Relaxed point defects in K2Rb6Nb2O9 (P-1)

Each is one defect in a periodic cell, named by the atoms that it adds and removes. Nearby atoms may have rearranged, and its site needn't be the most stable one. Unless it was free, the lattice is the bulk crystal's, which may come from another functional.

One interstitial O atom (K2Nb2O10Rb6), relaxed in LDA with the lattice free:
20
Lattice="6.854 -0.0311 -0.4373 -1.412 6.5017 0.2545 2.8745 2.8922 9.0342" pbc="T T T"
O 6.276 0.089 -0.133
K 0.897 2.154 0.41
O 4.526 3.388 1.851
Rb 3.009 6.703 1.853
Rb 6.327 5.636 2.17
O 2.225 1.628 2.611
Nb 3.159 3.153 3.084
O 1.916 4.519 3.144
Rb 6.63 2.65 3.719
O 4.539 6.441 4.119
O 3.891 2.781 4.727
Rb 1.8 6.572 5.127
O 6.515 4.703 5.702
Nb 5.272 6.07 5.762
O 6.205 7.594 6.235
Rb 2.104 3.586 6.676
Rb 5.421 2.52 6.993
O 3.905 5.834 6.995
K 7.533 7.069 8.436
O 2.154 9.134 8.979
